Relaxed structures from a DFT study of NEt3 adsorbed on amorphous HfO2 with 6.7 OH per nm²

They can include metastable forms and reference structures, such as a clean host or a free molecule. Learned potentials proposed many of the starting structures, and made any amorphous part.

A slab (C6H29Hf28NO63), relaxed in r2SCAN+rVV10 with the first 49 atoms held:
127
Lattice="11.0452 0 0 -0.3012 10.8186 0 0 0 34" pbc="T T F"
H 3.936 6.808 5
O 4.146 7.473 5.655
H 0.503 1.544 6.021
H 2.618 3.776 6.006
O 1.034 0.885 6.479
O 1.971 3.436 6.627
H 6.892 8.544 6.691
O 1.544 9.102 6.869
O 9.528 8.735 7.066
Hf 3.057 7.979 7.209
H 4.377 10.627 7.22
O 2.018 6.307 7.3
O 4.565 9.685 7.311
O 6.901 8.257 7.61
Hf -0.088 9.996 7.559
O 10.165 4.413 7.75
Hf 2.333 1.742 7.914
O 4.261 1.958 7.916
Hf 1.026 4.792 7.981
H 6.879 6.044 7.958
O 9.872 0.572 8.287
O 6.962 5.309 8.578
O 7.571 2.533 8.751
Hf 8.725 8.243 8.782
O 1.72 0.124 8.932
Hf 5.617 9.168 9.042
O 1.548 3.061 9.13
Hf 8.717 4.309 9.109
O 3.958 7.954 9.117
Hf 5.618 2.347 9.356
O 9.403 6.454 9.389
O 10.53 9.066 9.431
O 5.564 0.263 9.567
Hf 8.797 1.012 9.78
O 7.66 9.826 9.836
O 0.983 5.385 9.872
O 5.046 4.194 9.951
O 6.887 7.56 9.973
O 9.74 2.813 10.215
Hf 6.206 5.764 10.69
O 1.466 8.172 10.661
Hf 0.733 10.249 10.7
Hf -0.152 6.857 10.828
Hf 0.517 3.438 10.92
O 7.726 4.499 10.956
O 4.279 2.079 11.061
O 6.846 1.814 11.203
Hf 3.387 7.977 11.179
O 5.192 9.052 11.168
O 9.955 0.168 11.253
O 0.982 1.478 11.336
O 4.175 6.112 11.332
O 2.789 10.161 11.538
Hf 5.189 0.304 11.641
O 10.292 5.039 11.586
Hf 4.028 3.998 11.769
O 9.392 8.087 11.794
Hf 7.37 8.716 11.771
O 2.086 3.886 12.157
O 6.723 6.892 12.475
Hf 7.476 3.119 12.612
O 5.775 4.244 12.611
O 6.693 10.469 12.557
O 0.441 9.889 12.715
O 0.383 6.864 12.918
Hf 10.772 1.056 12.971
O -0.082 3.154 13.207
O 3.005 8.103 13.247
O 8.852 1.73 13.287
O 4.379 0.173 13.498
Hf 10.216 5.149 13.569
Hf 10.141 8.572 13.74
Hf 2.228 10.07 13.735
O 8.274 4.697 13.793
H 5.805 4.833 13.938
O 7.932 8.746 13.873
O 3.192 5.216 14.019
O 1.554 1.224 14.06
O 6.536 1.874 14.109
Hf 1.848 3.318 14.142
Hf 7.936 0.162 14.256
O 3.886 2.873 14.26
O 9.639 10.487 14.336
Hf 7.408 6.684 14.377
Hf 1.913 6.801 14.381
O 9.449 6.819 14.63
O 0.729 5.036 14.819
O 5.887 5.266 14.864
O 0.971 8.612 14.864
Hf 4.882 1.308 15.056
O 6.067 10.603 15.616
H 10.655 1.922 15.735
O 3.071 10.657 15.69
Hf 4.164 4.662 15.789
H 5.942 9.663 15.846
H 9.025 3.327 15.906
H 7.388 2.764 16.017
O 6.595 7.611 15.962
O 2.327 3.576 16.232
O 2.94 6.442 16.182
H 10.653 0.328 16.42
H 2.458 10.692 16.428
C 8.339 2.768 16.546
H 6.014 7.091 16.538
C 10.333 1.35 16.609
N 8.851 1.371 16.59
O 4.969 2.764 16.611
H 1.651 4.164 16.589
H 8.168 9.461 16.826
H 3.14 6.894 17.005
H 5.196 2.76 17.542
O 4.886 5.486 17.502
H 7.201 0.688 17.648
H 7.828 4.545 17.601
C 8.287 0.622 17.731
H 1.072 1.74 17.713
C -0.001 1.892 17.843
C 8.402 9.981 17.757
C 8.132 3.525 17.857
H 10.895 2.964 17.977
H 5.64 5.122 17.97
H 9.468 9.861 17.959
H 7.337 3.084 18.463
H 9.02 3.595 18.482
H 7.855 9.462 18.546
H 8.568 1.096 18.68
H 10.737 1.384 18.758

A slab (C6H29Hf28NO63), relaxed in r2SCAN+rVV10 with the first 49 atoms held:
127
Lattice="11.0452 0 0 -0.3012 10.8186 0 0 0 34" pbc="T T F"
H 3.936 6.808 5
O 4.146 7.473 5.655
H 0.503 1.544 6.021
H 2.618 3.776 6.006
O 1.034 0.885 6.479
O 1.971 3.436 6.627
H 6.892 8.544 6.691
O 1.544 9.102 6.869
O 9.528 8.735 7.066
Hf 3.057 7.979 7.209
H 4.377 10.627 7.22
O 2.018 6.307 7.3
O 4.565 9.685 7.311
O 6.901 8.257 7.61
Hf -0.088 9.996 7.559
O 10.165 4.413 7.75
Hf 2.333 1.742 7.914
O 4.261 1.958 7.916
Hf 1.026 4.792 7.981
H 6.879 6.044 7.958
O 9.872 0.572 8.287
O 6.962 5.309 8.578
O 7.571 2.533 8.751
Hf 8.725 8.243 8.782
O 1.72 0.124 8.932
Hf 5.617 9.168 9.042
O 1.548 3.061 9.13
Hf 8.717 4.309 9.109
O 3.958 7.954 9.117
Hf 5.618 2.347 9.356
O 9.403 6.454 9.389
O 10.53 9.066 9.431
O 5.564 0.263 9.567
Hf 8.797 1.012 9.78
O 7.66 9.826 9.836
O 0.983 5.385 9.872
O 5.046 4.194 9.951
O 6.887 7.56 9.973
O 9.74 2.813 10.215
Hf 6.206 5.764 10.69
O 1.466 8.172 10.661
Hf 0.733 10.249 10.7
Hf -0.152 6.857 10.828
Hf 0.517 3.438 10.92
O 7.726 4.499 10.956
O 4.279 2.079 11.061
O 6.846 1.814 11.203
Hf 3.387 7.977 11.179
O 5.192 9.052 11.168
O 9.962 0.182 11.259
O 0.989 1.501 11.364
O 4.181 6.149 11.367
O 10.292 5.04 11.613
O 2.776 10.183 11.579
Hf 5.148 0.319 11.653
Hf 7.393 8.707 11.74
Hf 4.036 3.955 11.825
O 9.407 8.118 11.822
O 2.046 4.108 12.191
O 6.846 6.851 12.38
O 6.695 10.458 12.514
Hf 7.403 3.182 12.59
O 5.784 4.391 12.644
O 0.418 9.899 12.736
O 0.397 6.857 12.935
Hf 10.744 1.063 12.998
O 8.814 1.772 13.292
O -0.042 3.145 13.267
O 3.046 8.079 13.268
O 3.792 2.727 13.549
O 4.449 0.114 13.556
Hf 10.291 5.132 13.597
O 8.311 4.72 13.792
Hf 10.129 8.613 13.774
Hf 2.24 10.106 13.759
O 7.874 8.692 13.924
O 6.461 1.941 14.02
O 1.532 1.178 14.067
Hf 1.93 3.297 14.142
H 4.837 7.601 14.109
Hf 7.793 0.241 14.174
Hf 7.465 6.627 14.263
O 3.328 5.19 14.386
Hf 1.915 6.819 14.411
O 9.528 10.528 14.379
O 9.492 6.828 14.648
O 5.441 7.182 14.746
O 0.837 5.016 14.862
O 0.959 8.608 14.866
Hf 4.641 1.609 14.962
H 6.28 3.495 15.624
O 3.067 10.762 15.697
O 6.371 0.191 15.757
H 8.374 2.797 15.801
Hf 4.654 5.519 15.826
O 5.352 3.463 15.889
O 2.844 2.626 15.986
O 6.789 5.727 16.025
H 5.76 10.173 16.121
H 9.894 2 16.219
O 3.051 6.985 16.156
H 2.677 0.261 16.29
C 9.048 2.558 16.629
H 10.136 4.412 16.563
H 7.443 5.233 16.643
H 3.047 3.268 16.679
H 2.968 7.598 16.887
H 8.529 1.9 17.328
C 9.555 3.828 17.283
H 9.623 6.394 17.374
O 4.129 5.153 17.726
N 8.492 4.716 17.781
H 10.257 3.58 18.094
H 7.303 7.152 18.105
H 4.649 4.477 18.168
C 9.114 5.973 18.246
H 7.118 3.244 18.288
C 7.617 4.081 18.782
C 8.129 6.988 18.798
H 8.643 7.938 18.947
H 6.834 4.804 19.02
H 9.893 5.759 18.993
H 7.714 6.687 19.762
H 9.036 2.831 19.867
C 8.295 3.608 20.062
H 8.792 4.427 20.584
H 7.548 3.188 20.738

A slab (C6H29Hf28NO63), relaxed in r2SCAN+rVV10 with the first 49 atoms held:
127
Lattice="11.0452 0 0 -0.3012 10.8186 0 0 0 34" pbc="T T F"
H 3.936 6.808 5
O 4.146 7.473 5.655
H 0.503 1.544 6.021
H 2.618 3.776 6.006
O 1.034 0.885 6.479
O 1.971 3.436 6.627
H 6.892 8.544 6.691
O 1.544 9.102 6.869
O 9.528 8.735 7.066
Hf 3.057 7.979 7.209
H 4.377 10.627 7.22
O 2.018 6.307 7.3
O 4.565 9.685 7.311
O 6.901 8.257 7.61
Hf -0.088 9.996 7.559
O 10.165 4.413 7.75
Hf 2.333 1.742 7.914
O 4.261 1.958 7.916
Hf 1.026 4.792 7.981
H 6.879 6.044 7.958
O 9.872 0.572 8.287
O 6.962 5.309 8.578
O 7.571 2.533 8.751
Hf 8.725 8.243 8.782
O 1.72 0.124 8.932
Hf 5.617 9.168 9.042
O 1.548 3.061 9.13
Hf 8.717 4.309 9.109
O 3.958 7.954 9.117
Hf 5.618 2.347 9.356
O 9.403 6.454 9.389
O 10.53 9.066 9.431
O 5.564 0.263 9.567
Hf 8.797 1.012 9.78
O 7.66 9.826 9.836
O 0.983 5.385 9.872
O 5.046 4.194 9.951
O 6.887 7.56 9.973
O 9.74 2.813 10.215
Hf 6.206 5.764 10.69
O 1.466 8.172 10.661
Hf 0.733 10.249 10.7
Hf -0.152 6.857 10.828
Hf 0.517 3.438 10.92
O 7.726 4.499 10.956
O 4.279 2.079 11.061
O 6.846 1.814 11.203
Hf 3.387 7.977 11.179
O 5.192 9.052 11.168
O 9.964 0.177 11.263
O 0.995 1.491 11.35
O 4.182 6.127 11.348
Hf 5.156 0.3 11.63
O 10.288 5.045 11.599
O 2.785 10.191 11.555
Hf 7.382 8.697 11.747
Hf 4.043 3.957 11.822
O 9.407 8.103 11.796
O 2.073 4.004 12.142
O 6.752 6.894 12.477
O 6.7 10.469 12.481
Hf 7.49 3.152 12.588
O 5.815 4.315 12.604
O 0.442 9.913 12.731
O 0.384 6.883 12.922
Hf 10.782 1.068 12.991
O -0.058 3.16 13.208
O 2.999 8.118 13.242
O 8.857 1.744 13.286
O 4.47 0.068 13.536
Hf 10.24 5.159 13.584
O 3.88 2.799 13.828
O 8.301 4.699 13.839
Hf 10.144 8.613 13.753
O 7.937 8.774 13.848
Hf 2.246 10.09 13.757
O 6.538 1.906 14.047
H 5.798 4.889 13.954
Hf 7.886 0.153 14.143
O 1.556 1.23 14.076
Hf 1.884 3.335 14.102
O 3.227 5.25 14.1
Hf 7.44 6.706 14.391
Hf 1.908 6.826 14.369
O 9.613 10.535 14.404
O 9.48 6.848 14.631
O 0.77 5.034 14.819
O 5.886 5.335 14.876
O 0.986 8.646 14.868
Hf 4.837 1.448 14.956
O 6.495 0.013 15.699
O 3.091 10.791 15.701
H 10.484 2.579 15.921
Hf 4.173 4.857 15.881
O 6.73 7.621 16.016
H 6.047 9.936 16.044
O 2.613 3.43 16.118
O 2.94 6.613 16.189
H 2.762 0.107 16.414
O 5.22 3.006 16.414
H 6.17 3.164 16.448
H 0.488 1.344 16.577
H 6.152 7.145 16.63
H 1.82 3.451 16.762
H 9.237 0.625 16.853
C 10.796 2.099 16.858
H 10.138 4.515 16.864
H 3.095 7.126 16.985
C 9.588 1.43 17.501
O 4.861 5.712 17.581
H 1.139 5.752 17.605
H 8.763 2.127 17.66
N 0.427 3.142 17.653
C 10.6 4.315 17.834
H 2.697 1.708 18.107
H 5.467 5.225 18.145
H 10.676 6.418 18.23
C 0.302 5.559 18.276
H 1.375 0.569 18.454
H 9.836 0.973 18.46
H 9.791 4.086 18.544
C 1.887 1.469 18.8
C 0.941 2.65 18.941
H 0.676 5.486 19.298
H 1.479 3.479 19.403
H 0.112 2.395 19.619
H 2.331 1.239 19.769

A slab (C6H29Hf28NO63), relaxed in r2SCAN+rVV10 with the first 49 atoms held:
127
Lattice="11.0452 0 0 -0.3012 10.8186 0 0 0 34" pbc="T T F"
H 3.936 6.808 5
O 4.146 7.473 5.655
H 0.503 1.544 6.021
H 2.618 3.776 6.006
O 1.034 0.885 6.479
O 1.971 3.436 6.627
H 6.892 8.544 6.691
O 1.544 9.102 6.869
O 9.528 8.735 7.066
Hf 3.057 7.979 7.209
H 4.377 10.627 7.22
O 2.018 6.307 7.3
O 4.565 9.685 7.311
O 6.901 8.257 7.61
Hf -0.088 9.996 7.559
O 10.165 4.413 7.75
Hf 2.333 1.742 7.914
O 4.261 1.958 7.916
Hf 1.026 4.792 7.981
H 6.879 6.044 7.958
O 9.872 0.572 8.287
O 6.962 5.309 8.578
O 7.571 2.533 8.751
Hf 8.725 8.243 8.782
O 1.72 0.124 8.932
Hf 5.617 9.168 9.042
O 1.548 3.061 9.13
Hf 8.717 4.309 9.109
O 3.958 7.954 9.117
Hf 5.618 2.347 9.356
O 9.403 6.454 9.389
O 10.53 9.066 9.431
O 5.564 0.263 9.567
Hf 8.797 1.012 9.78
O 7.66 9.826 9.836
O 0.983 5.385 9.872
O 5.046 4.194 9.951
O 6.887 7.56 9.973
O 9.74 2.813 10.215
Hf 6.206 5.764 10.69
O 1.466 8.172 10.661
Hf 0.733 10.249 10.7
Hf -0.152 6.857 10.828
Hf 0.517 3.438 10.92
O 7.726 4.499 10.956
O 4.279 2.079 11.061
O 6.846 1.814 11.203
Hf 3.387 7.977 11.179
O 5.192 9.052 11.168
O 9.963 0.164 11.245
O 0.989 1.478 11.338
O 4.178 6.112 11.335
O 2.795 10.162 11.535
Hf 5.176 0.3 11.634
O 10.291 5.043 11.586
Hf 4.028 3.996 11.775
O 9.396 8.094 11.795
Hf 7.372 8.713 11.764
O 2.086 3.887 12.16
O 6.731 6.89 12.473
Hf 7.481 3.116 12.619
O 5.777 4.233 12.617
O 6.686 10.463 12.554
O 0.449 9.896 12.718
O 0.386 6.871 12.915
Hf 10.768 1.059 12.967
O -0.086 3.155 13.194
O 3.019 8.117 13.246
O 8.843 1.709 13.275
O 4.369 0.218 13.491
Hf 10.22 5.147 13.569
Hf 10.148 8.58 13.74
Hf 2.235 10.082 13.737
O 8.278 4.69 13.8
H 5.804 4.845 13.931
O 7.938 8.746 13.869
O 3.206 5.228 14.012
O 1.532 1.23 14.084
Hf 1.846 3.313 14.146
O 6.582 1.882 14.175
O 3.886 2.877 14.248
Hf 7.916 0.126 14.251
O 9.637 10.501 14.331
Hf 7.416 6.682 14.376
Hf 1.922 6.804 14.367
O 9.457 6.82 14.622
O 0.744 5.043 14.804
O 5.884 5.29 14.851
O 0.989 8.62 14.854
Hf 4.895 1.328 15.063
H 9.563 2.63 15.371
O 6.013 10.54 15.545
O 3.07 10.683 15.694
Hf 4.166 4.687 15.784
H 5.908 9.601 15.787
O 6.627 7.62 15.973
O 2.334 3.586 16.235
O 2.926 6.453 16.181
H 10.734 0.339 16.374
C 9.821 2.78 16.422
H 9.095 8.897 16.443
H 2.439 10.758 16.414
H 6.038 7.1 16.543
H 10.857 2.477 16.581
O 4.983 2.811 16.599
H 9.754 3.851 16.63
H 1.657 4.178 16.586
H -0.248 8.907 16.92
H 3.139 6.919 16.993
N 8.774 0.586 17.073
H 7.855 2.454 17.172
C 9.806 9.279 17.181
C 9.822 10.8 17.2
C 8.854 2.038 17.323
H 5.153 2.778 17.542
O 4.9 5.537 17.483
H 5.971 0.743 17.676
H 7.399 9.758 17.794
H 5.674 5.181 17.926
H 10.579 0.334 18.143
H 9.515 8.848 18.14
C 7.633 10.77 18.127
H 9.131 2.213 18.378
C 6.645 0.647 18.521
H 6.813 1.627 18.969
H 8.251 10.68 19.037
H 6.144 0.028 19.268

The free adsorbate (C6H15N), relaxed in r2SCAN+rVV10:
22
C6H15N
C -0.445 -2.428 0.229
C -0.874 -0.973 0.331
N -0.288 -0.148 -0.71
C 1.169 -0.108 -0.726
C 1.887 0.185 0.596
C -0.96 1.125 -0.907
C -0.886 2.163 0.218
H -0.649 -2.815 -0.771
H -0.99 -3.033 0.955
H 0.62 -2.554 0.43
H -1.96 -0.91 0.213
H -0.655 -0.603 1.349
H 1.457 0.639 -1.471
H 1.534 -1.069 -1.104
H 1.608 1.151 1.016
H 2.967 0.186 0.434
H 1.67 -0.578 1.346
H -2.014 0.898 -1.103
H -0.564 1.566 -1.827
H -1.541 3.006 -0.011
H 0.124 2.555 0.342
H -1.208 1.743 1.172
